Relaxed structures: amorphous Si59Zr19B16P6 oxide

A learned potential made each cell by melting and quenching, and DFT then relaxed it at 0 K.

A cell of the glass, with its volume free (B6O66P2Si20Zr6), relaxed in r2SCAN+rVV10:
100
Lattice="11.1622 0 0 0 11.1622 0 0 0 11.1622" pbc="T T T"
Si 8.89 3.825 0.047
O 9.711 2.458 0.19
O 1.657 6.553 0.426
O 8.227 7.06 0.375
O 6.059 10.954 0.383
O 10.065 11.027 0.527
Zr 2.9 1.022 0.652
O 6.037 8.462 0.706
O 3.698 10.118 1.124
Si 9.637 1.232 1.244
O 3.907 5.331 1.3
Si 5.301 9.8 1.283
O 8.982 4.752 1.395
O 1.695 2.396 1.492
O 6.504 5.603 1.549
Si 8.034 6.047 1.615
Si 2.614 6.253 1.689
O 8.155 1.32 1.918
Si 5.18 5.042 2.225
O 1.669 0.047 2.328
O 4.129 1.33 2.348
O 3.133 7.651 2.306
O 5.492 3.428 2.414
O 10.586 1.503 2.531
Si 1.025 1.512 2.67
O 1.796 5.31 2.72
O 5.44 9.684 2.917
Zr 2.631 9.476 2.976
O 8.267 6.706 3.084
P 4.961 2.205 3.208
Si 7.814 1.46 3.474
O 6.181 1.318 3.614
O 4.994 5.747 3.652
O 1.051 8.791 3.756
O 9.844 8.477 3.859
O 1.421 1.852 4.22
O 8.127 2.853 4.246
P 8.625 7.682 4.233
O 8.482 0.23 4.298
Si 1.405 5.616 4.257
O 0.15 6.584 4.291
O 4.258 2.682 4.444
B 0.079 8.024 4.471
O 7.415 8.548 4.551
O 3.541 10.216 4.755
O 2.672 6.377 4.93
Zr 5.56 9.418 4.886
O 1.219 4.151 4.97
Si 4.265 6.179 5.03
B 1.658 2.883 5.13
O 8.971 6.811 5.448
O 4.861 7.648 5.473
Si 8.482 0.183 5.928
Si 7.982 2.983 5.888
O 0.038 8.333 5.863
Zr 2.486 0.28 6.097
O 4.551 5.035 6.092
O 0.595 10.902 6.131
O 2.362 2.42 6.23
O 6.865 11.044 6.183
O 8.63 4.387 6.3
O 6.477 2.892 6.417
O 8.799 1.678 6.484
Zr 4.494 3.116 6.551
O 9.327 10.165 6.58
Si 8.381 5.934 6.676
Si 10.895 9.644 6.704
O 4.532 0.894 6.825
O 6.877 6.464 6.801
O 5.337 9.519 7.163
Si 5.717 11.109 7.394
O 2.573 10.516 7.783
Zr 5.701 7.561 7.901
O 9.14 6.131 8.1
O 3.953 3.663 8.341
O 11.091 9.203 8.253
O 4.345 6.404 8.631
O 6.29 0.434 8.837
B 8.642 5.371 9.128
O 7.251 5.256 9.247
Si 3.971 4.954 9.294
O 6.855 8.102 9.398
Si 2.698 10.303 9.37
O 0.702 6.809 9.464
Si 0.507 8.431 9.555
O 4.315 10.271 9.661
O 2.053 8.888 9.787
O 2.471 5.173 9.867
O 9.475 4.691 9.96
O 1.963 0.287 10.232
Si 5.328 0.311 10.178
B 6.558 4.442 10.151
O 5.224 4.576 10.3
B 1.616 6.166 10.279
O 4.445 1.572 10.61
O 10.691 8.923 10.76
O 7.303 3.551 10.894
Si 7.361 8.304 10.918
O 8.391 9.551 10.997
B 9.725 9.814 11.132

A cell of the glass, with its volume free (B4O65P2Si20Zr7), relaxed in r2SCAN+rVV10:
98
Lattice="11.373 0 0 0 11.373 0 0 0 11.373" pbc="T T T"
Si 9.414 3.733 0.051
O 1.794 1.087 0.212
B 2.058 8.955 0.152
O 2.862 5.102 0.539
O 5.79 8.452 0.684
O 7.169 6.076 0.972
P 4.375 8.791 1.129
O 8.015 9.724 1.141
Zr 0.578 0.11 1.322
O 1.725 9.692 1.282
O 8.792 0.852 1.537
O 9.13 3.467 1.647
O 0.727 6.612 1.729
O 9.506 7.229 1.83
Zr 7.556 7.669 2.016
O 4.324 10.026 2.012
O 3.646 7.753 2.058
O 11.15 1.734 2.228
Si 9.611 2.141 2.408
Zr 2.733 5.792 2.408
Si 8.538 10.598 2.422
O 10.2 10.491 2.646
Si 10.764 6.797 2.695
O 4.458 5.338 3.18
Zr 2.693 9.554 3.287
O 10.539 5.397 3.519
O 6.53 6.965 3.537
O 8.133 9.183 3.531
O 0.987 10.733 3.459
O 7.453 11.289 3.499
O 1.684 4.713 3.734
B 11.014 10.662 3.756
O 11.041 7.935 3.857
O 9.25 2.228 3.971
B 7.199 10.056 4.098
Si 5.528 5.919 4.251
O 2.162 7.9 4.333
Si 0.322 4.918 4.574
O 3.712 10.558 4.59
O 6.357 4.7 4.927
O 6.219 9.67 4.919
O 10.473 10.933 4.945
Si 0.726 7.692 5.088
O 11.172 3.575 5.347
Si 9.706 2.803 5.422
O 4.658 6.67 5.397
O 0.528 6.173 5.614
Si 4.874 10.222 5.664
O 8.615 3.842 5.957
Si 7.016 3.964 6.193
O 0.478 8.799 6.241
Si 10.936 0.337 6.307
O 1.021 0.98 6.266
O 6.412 2.496 6.425
O 5.323 0.129 6.487
O 9.878 1.568 6.462
O 4.272 9.031 6.566
Si 4.486 7.455 6.798
O 3.828 2.211 6.918
Si 5.301 1.586 7.154
Zr 1.953 2.517 7.188
B 10.976 9.232 7.204
O 2.062 4.49 7.271
O 10.747 10.549 7.443
O 6.774 4.816 7.544
O 3.211 6.867 7.6
O 5.882 7.303 7.605
O 10.311 8.273 7.93
O 8.447 6.753 8.066
Si 6.879 6.246 8.254
Si 2.547 5.586 8.353
O 5.585 1.425 8.737
P 9.231 7.788 8.922
O 1.615 2.101 9.063
O 5.633 10.145 9.112
O 1.285 5.953 9.295
O 3.699 4.999 9.36
O 8.281 8.824 9.432
Si 5.037 0.188 9.672
O 3.421 0.329 9.693
O 6.588 6.189 9.821
O 9.958 7.109 10.057
O 8.216 0.13 10.272
Si 2.565 1.583 10.273
Zr 6.959 10.008 10.62
O 8.027 4.201 10.734
O 9.75 2.253 10.825
O 3.525 2.779 10.759
Si 3.86 4.343 10.833
O 1.178 8.276 10.826
Zr 0.305 6.415 10.901
Si 6.793 5.19 11.082
O 5.686 0.118 11.161
Si 9.323 0.748 11.194
O 10.654 4.722 11.247
O 3.464 8.869 11.239
O 5.392 4.435 11.322
O 10.611 11.167 11.318

A cell of the glass, with its volume free (B6O66P2Si20Zr6), relaxed in r2SCAN+rVV10:
100
Lattice="11.2102 0 0 0 11.2102 0 0 0 11.2102" pbc="T T T"
O 1.985 8.951 0.055
Si 2.364 10.523 0.162
O 7.624 7.722 0.476
Si 7.756 9.31 0.482
O 3.929 2.853 0.611
O 0.035 2.215 0.692
Zr 0.095 8.75 0.708
O 3.866 10.899 0.701
O 6.374 10.099 0.84
B 2.049 5.955 0.977
O 7.906 4.929 1.124
O 1.145 10.974 1.15
O 8.956 9.834 1.529
O 5.519 4.637 1.594
O 3.021 5.222 1.552
O 1.383 6.889 1.736
Si 0.511 1.129 1.811
Si 4.012 3.977 1.802
P 6.937 4.524 2.182
O 10.406 0.615 2.555
O 1.68 1.687 2.735
O 7.185 3.116 2.732
O 0.293 8.815 2.826
Si 9.152 10.854 2.855
O 7.896 0.632 3.018
O 3.828 3.309 3.211
Si 1.448 7.651 3.181
O 2.921 8.224 3.348
O 6.919 5.509 3.368
O 5.436 1.223 3.537
Zr 3.441 1.307 3.632
Si 6.929 1.732 3.653
O 8.996 7.24 3.747
B 3.739 9.217 3.845
O 3.365 10.512 3.835
O 9.404 9.989 4.168
Si 7.866 6.354 4.401
O 0.74 6.956 4.418
O 4.943 8.771 4.35
Zr 10.412 8.347 4.692
O 7.33 2.114 5.192
O 4.496 6.24 5.24
O 8.617 5.176 5.262
O 6.883 7.241 5.321
O 2.816 1.842 5.519
O 0.633 3.143 5.506
Si 5.321 7.652 5.453
O 5.379 3.675 5.757
O 2.818 4.348 5.838
P 2.06 3.035 6.102
Si 4.369 4.893 6.111
O 0.282 9.179 6.143
B 9.573 5.469 6.169
B 10.716 3.25 6.369
Si 6.582 2.817 6.451
O 9.769 6.806 6.571
O 10.369 4.521 6.702
O 10.101 2.167 6.864
O 5.015 8.295 6.898
B 0.949 10.04 6.895
O 0.693 0.18 7.002
O 7.506 3.746 7.39
O 6.058 1.68 7.515
O 1.918 2.783 7.583
O 4.64 5.192 7.652
O 2.066 9.698 7.684
O 4.116 0.018 7.96
Zr 2.17 0.758 8.19
Si 9.877 7.135 8.208
O 9.716 8.728 8.289
Zr 3.815 8.895 8.329
O 9.422 0.067 8.424
Si 9.777 1.626 8.368
Si 5.112 1.099 8.673
B 7.735 3.494 8.754
O 0.067 6.511 8.78
O 3.296 7.076 8.865
O 8.685 6.407 8.996
O 8.604 2.47 9.065
Si 4.404 5.924 9.081
O 4.023 2.232 9.155
O 11.118 1.902 9.268
Si 9.494 9.945 9.339
O 7.141 4.181 9.725
O 5.73 6.58 9.717
O 2.143 0.131 10.011
O 5.755 0.544 10.049
O 4.746 9.373 10.004
O 3.949 4.727 10.058
O 8.117 9.802 10.174
O 1.884 3.081 10.257
Si 3.471 3.238 10.314
Si 0.127 5.928 10.305
O 10.785 4.377 10.363
O 10.678 9.906 10.425
Si 0.307 2.923 10.485
Zr 7.449 6.044 10.501
O 1.636 5.801 10.903
Si 5.213 10.529 11.016
O 10.544 7.028 11.203

A cell of the glass, with its volume free (B6O68P2Si20Zr7), relaxed in r2SCAN+rVV10:
103
Lattice="11.2948 0 0 0 11.2948 0 0 0 11.2948" pbc="T T T"
Si 0.417 8.513 0.045
O 2.113 0.201 0.176
B 7.86 2.179 0.181
O 7.828 10.244 0.307
O 1.401 7.258 0.45
O 10.805 5.457 0.596
O 1.306 2.651 0.75
O 7.317 3.29 0.707
O 7.096 7.384 0.688
Si 1.126 5.676 0.778
O 4.158 3.485 1.089
O 5.452 9.221 1.15
Si 1.399 1.119 1.285
O 0.241 9.503 1.308
O 11.195 0.549 1.547
B 8.241 10.715 1.499
B 10.733 10.568 1.617
P 6.331 8.179 1.749
O 9.447 10.366 2.063
O 7.378 0.251 2.189
O 1.44 5.303 2.315
O 5.404 1.851 2.591
Si 4.638 3.281 2.601
O 5.59 7.11 2.614
O 2.242 0.991 2.654
O 7.306 8.834 2.782
O 5.728 4.453 2.985
O 9.182 7.405 2.952
O 9.596 4.718 3.106
Si 6.349 0.764 3.301
B 8.445 8.422 3.486
Si 5.986 5.862 3.622
Zr 0.244 4.57 3.688
O 3.541 3.301 3.792
Si 9.057 6.023 3.81
O 5.434 10.875 3.912
O 0.406 2.695 4.013
O 7.473 6.007 4.245
Zr 2.208 1.955 4.357
O 3.029 8.962 4.443
O 7.144 1.474 4.506
O 4.918 6.115 4.837
O 8.664 8.848 4.759
O 0.74 7.629 4.927
O 10.186 6.129 5.037
O 1.467 4.984 5.285
Zr 4.12 10.39 5.287
O 2.891 0.493 5.501
Si 2.084 8.296 5.55
B 11.175 6.873 5.692
Si 7.258 1.43 6.096
P 4.318 6.191 6.229
O 3.125 7.12 6.208
Si 8.311 8.917 6.345
O 8.682 0.778 6.465
O 6.843 9.573 6.462
O 2.08 2.751 6.578
O 7.123 2.938 6.619
Si 2.15 4.361 6.581
O 3.783 4.823 6.66
O 5.982 0.592 6.761
O 1.843 9.265 6.799
O 11.282 6.835 7.026
O 8.048 7.434 6.97
O 9.469 9.726 7.128
O 5.4 6.715 7.169
O 11.271 0.529 7.258
O 4.454 9.837 7.299
Si 9.75 0.028 7.45
Si 5.954 10.43 7.526
O 1.418 4.818 7.931
O 7.388 5.116 7.873
Si 6.953 6.635 7.851
Si 7.17 3.527 8.128
Zr 1.285 1.766 8.272
Si 0.774 6.259 8.338
O 1.998 7.226 8.743
Zr 2.473 9.177 8.737
O 2.43 0.166 8.853
O 8.485 2.952 8.866
O 5.83 3.223 8.94
O 9.302 0.415 8.97
O 6.499 10.388 9.007
O 11.016 2.387 9.297
O 6.746 7.233 9.338
O 10.878 5.969 9.358
Si 9.51 1.918 9.591
O 2.311 2.659 9.848
O 1.005 9.31 10.053
O 3.902 9.954 10.169
Si 3.21 0.167 10.318
O 8.536 5.815 10.586
O 4.521 1.044 10.661
Si 7.008 6.32 10.696
Si 10.061 6.282 10.716
O 6.871 1.346 10.931
Zr 5.56 3.149 10.947
O 5.897 5.22 10.869
Zr 6.017 10.762 10.871
B 1.852 3.324 10.954
O 1.881 4.708 11.006
O 10.24 7.875 10.992
O 9.178 1.938 11.183

A cell of the glass, with its volume free (B6O66P2Si20Zr6), relaxed in r2SCAN+rVV10:
100
Lattice="11.2679 0 0 0 11.2679 0 0 0 11.2679" pbc="T T T"
P 0.171 6.137 0.184
O 5.495 4.394 0.287
O 5.647 6.779 0.362
Zr 4.601 1.213 0.461
B 6.061 5.541 0.744
Si 4.643 7.933 0.846
B 8.812 2.712 0.921
O 10.643 5.031 0.922
O 0.944 7.075 1.117
O 3.149 0.088 1.223
Si 10.768 0.995 1.386
O 7.728 2.382 1.628
O 10.073 2.476 1.612
O 7.128 5.491 1.607
O 3.45 7.234 1.672
O 5.426 8.992 1.804
O 0.994 1.519 1.878
O 6.331 0.157 1.956
O 5.118 2.303 2.051
Si 2.015 0.266 2.334
Si 2.063 6.739 2.329
O 1.067 10.231 2.421
O 10.152 11.144 2.362
Si 6.554 1.717 2.45
O 1.842 5.125 2.481
B 7.363 6.355 2.634
Zr 0.339 3.86 2.748
Si 5.889 10.116 2.844
B 10.971 10.078 2.78
O 8.642 6.776 2.921
O 6.356 6.717 3.517
O 10.552 9.051 3.479
O 10.154 4.829 3.584
O 1.726 7.535 3.662
O 2.543 0.709 3.787
O 7.17 9.799 3.753
O 4.658 10.519 3.818
O 6.861 1.753 4.039
Si 9.372 6.079 4.196
O 0.738 3.176 4.508
Si 3.795 0.285 4.706
O 5.8 3.915 4.885
Zr 0.493 8.341 5.037
O 4.606 1.664 5.061
P 5.944 2.491 5.098
Si 6.747 6.754 5.1
O 8.077 5.722 5.216
O 10.226 6.951 5.259
Si 7.486 9.735 5.348
O 9.966 1.812 5.469
O 7.366 8.156 5.667
Si 11.024 3 5.807
O 0.475 10.213 5.789
O 8.887 10.309 5.836
O 5.503 6.467 6.05
O 6.345 10.638 6.127
O 3.288 10.901 6.084
O 10.37 4.363 6.33
O 6.637 2.048 6.424
Zr 10.388 0.145 6.488
O 1.373 7.572 6.647
O 0.678 2.153 6.926
Si 6.332 0.619 7.167
Zr 9.266 5.886 7.236
Si 5.759 6.173 7.642
Si 3.518 11.122 7.678
O 4.872 0.733 7.836
O 7.349 5.983 7.839
B 1.694 7.074 7.85
O 2.508 5.986 7.944
O 4.902 4.84 7.963
O 2.744 3.375 8.12
O 9.937 7.583 8.117
O 7.422 0.45 8.323
O 2.329 0.73 8.349
Si 1.634 2.212 8.257
O 3.768 9.706 8.414
O 10.244 0.28 8.492
Si 3.386 4.802 8.548
O 5.122 7.401 8.513
O 9.813 4.839 8.829
O 1.168 7.637 9.008
Si 4.855 8.808 9.241
Si 10.893 7.974 9.345
O 6.303 9.548 9.336
O 0.687 2.52 9.522
Si 7.06 10.934 9.712
O 10.785 9.462 9.937
Si 10.053 10.894 9.937
O 3.634 5.015 10.149
Zr 10.635 3.831 10.167
O 8.5 10.69 10.398
O 0.943 5.286 10.456
O 6.045 0.549 10.583
O 10.467 7.061 10.689
O 4.218 8.681 10.74
O 3.916 2.793 10.832
O 8.891 3.087 10.93
B 4.344 4.094 10.854
O 10.717 0.555 11.121

A cell of the glass, with its volume free (B4O65P2Si20Zr7), relaxed in r2SCAN+rVV10:
98
Lattice="11.2557 0 0 0 11.2557 0 0 0 11.2557" pbc="T T T"
O 5.506 2.632 0.193
O 5.256 8.781 0.392
O 6.804 10.632 0.536
Si 6.955 3.214 0.697
O 0.989 6.386 0.734
O 7.923 1.91 0.758
B 5.808 9.808 1.095
O 9.26 10.82 1.166
Si 7.909 0.391 1.336
O 0.734 3.283 1.542
Si 2.246 3.983 1.532
O 7.948 8.365 1.844
O 6.763 4.005 2.057
B 1.28 6.481 2.12
O 3.312 3.189 2.438
O 2.185 7.67 2.374
O 5.393 10.057 2.392
O 2.129 5.314 2.467
O 0.487 1.092 2.682
B 1.866 8.835 2.729
P 0.29 2.574 2.843
O 7.386 0.436 2.879
O 0.107 6.605 2.954
O 10.048 2.875 3.057
O 1.552 9.991 3.059
P 7.764 8.039 3.299
O 9.046 5.275 3.556
O 6.861 6.856 3.588
Si 6.387 10.624 3.559
Zr 7.137 4.725 3.827
Si 10.112 6.413 3.888
O 1.086 3.182 4.011
O 9.179 7.811 3.956
O 7.231 9.295 4.089
Zr 2.985 4.038 4.236
Zr 0.196 11.083 4.339
O 7.827 2.917 4.501
Si 9.369 2.499 4.557
O 5.105 4.192 4.564
O 5.622 0.062 4.773
O 9.85 0.977 4.801
O 2.731 5.83 5.079
O 11.048 9.322 5.124
O 1.65 0.664 5.313
O 10.57 6.195 5.468
O 10.134 3.463 5.618
O 3.346 2.735 5.927
B 5.327 0.388 6.078
O 7.069 5.043 6.109
O 4.081 7.929 6.185
Si 2.679 1.287 6.356
Si 10.446 4.813 6.394
Si 3.342 6.499 6.408
O 3.946 0.208 6.469
Zr 5.381 3.885 6.477
Zr 10.005 8.602 6.606
O 5.88 1.732 6.657
O 8.31 7.423 6.777
O 4.397 5.427 7.047
O 9.165 10.303 7.017
O 6.061 10.736 7.143
O 0.568 4.671 7.178
Si 7.937 5.935 7.206
O 9.298 5.101 7.485
O 2.187 6.701 7.55
Zr 4.358 9.361 7.485
O 1.942 1.347 7.774
Si 6.567 0.857 7.901
O 8.101 1.133 8.098
O 0.035 8.82 8.104
O 2.572 9.602 8.107
O 10.614 0.996 8.202
Si 9.31 0.035 8.286
Si 1.38 5.509 8.293
O 7.09 5.821 8.563
O 2.414 4.373 8.791
Si 0.807 1.057 8.897
O 5.103 8.463 9.024
Si 1.254 9.391 9.019
O 5.539 3.804 9.066
O 5.78 1.128 9.267
O 0.445 6.09 9.468
O 9.14 10.465 9.646
O 1.002 10.887 9.638
O 3.527 2.201 9.753
Si 6.384 5.103 9.791
O 0.962 2.335 9.905
Si 5.087 2.433 9.923
Si 2.302 3.246 9.92
O 1.523 8.359 10.24
O 7.411 8.163 10.299
Si 5.832 7.915 10.371
O 5.53 6.283 10.518
Si 0.481 7.179 10.702
O 7.378 4.298 10.794
O 10.32 7.901 10.983
Zr 8.857 9.198 11.186
O 2.598 4.094 11.253
